Relaxed crystal structures

Mn3CrSe4 (Pmn21), relaxed in r2SCAN:
{"group": "Pmn2_1", "cell": {"a": 7.999, "b": 7.237, "c": 6.862}, "sites": [["Cr", "2a", 0, 0.1747, 0], ["Mn", "2a", 0, 0.8246, 0.5005], ["Mn", "4b", 0.2496, 0.3273, 0.4987], ["Se", "2a", 0, 0.1508, 0.3724], ["Se", "2a", 0, 0.8433, 0.8679], ["Se", "4b", 0.2466, 0.3442, 0.869]]}

Cu2Mn4Se5 (Cm), relaxed in r2SCAN:
{"group": "Cm", "cell": {"a": 7.088, "b": 4.176, "c": 17.114, "beta": 97.24}, "sites": [["Cu", "2a", 0, 0, 0], ["Cu", "2a", 0.325, 0, 0.953], ["Mn", "2a", 0.1082, 0, 0.3715], ["Mn", "2a", 0.5108, 0, 0.5698], ["Mn", "2a", 0.7058, 0, 0.1727], ["Mn", "2a", 0.91, 0, 0.7684], ["Se", "2a", 0.057, 0, 0.2214], ["Se", "2a", 0.2596, 0, 0.8159], ["Se", "2a", 0.4595, 0, 0.4197], ["Se", "2a", 0.6664, 0, 0.0216], ["Se", "2a", 0.8622, 0, 0.6182]]}

Cu2Mn8Se9 (Cm), relaxed in r2SCAN:
{"group": "Cm", "cell": {"a": 7.097, "b": 4.169, "c": 30.477, "beta": 90.83}, "sites": [["Cu", "2a", 0, 0, 0], ["Cu", "2a", 0.3406, 0, 0.026], ["Mn", "2a", 0.0182, 0, 0.6756], ["Mn", "2a", 0.0233, 0, 0.3438], ["Mn", "2a", 0.3521, 0, 0.897], ["Mn", "2a", 0.353, 0, 0.565], ["Mn", "2a", 0.3589, 0, 0.2333], ["Mn", "2a", 0.6835, 0, 0.7862], ["Mn", "2a", 0.688, 0, 0.4544], ["Mn", "2a", 0.6939, 0, 0.1224], ["Se", "2a", 0.0185, 0, 0.5923], ["Se", "2a", 0.0192, 0, 0.9237], ["Se", "2a", 0.0244, 0, 0.2605], ["Se", "2a", 0.349, 0, 0.8135], ["Se", "2a", 0.3536, 0, 0.4817], ["Se", "2a", 0.3598, 0, 0.1499], ["Se", "2a", 0.6814, 0, 0.0385], ["Se", "2a", 0.6837, 0, 0.7029], ["Se", "2a", 0.6889, 0, 0.3711]]}
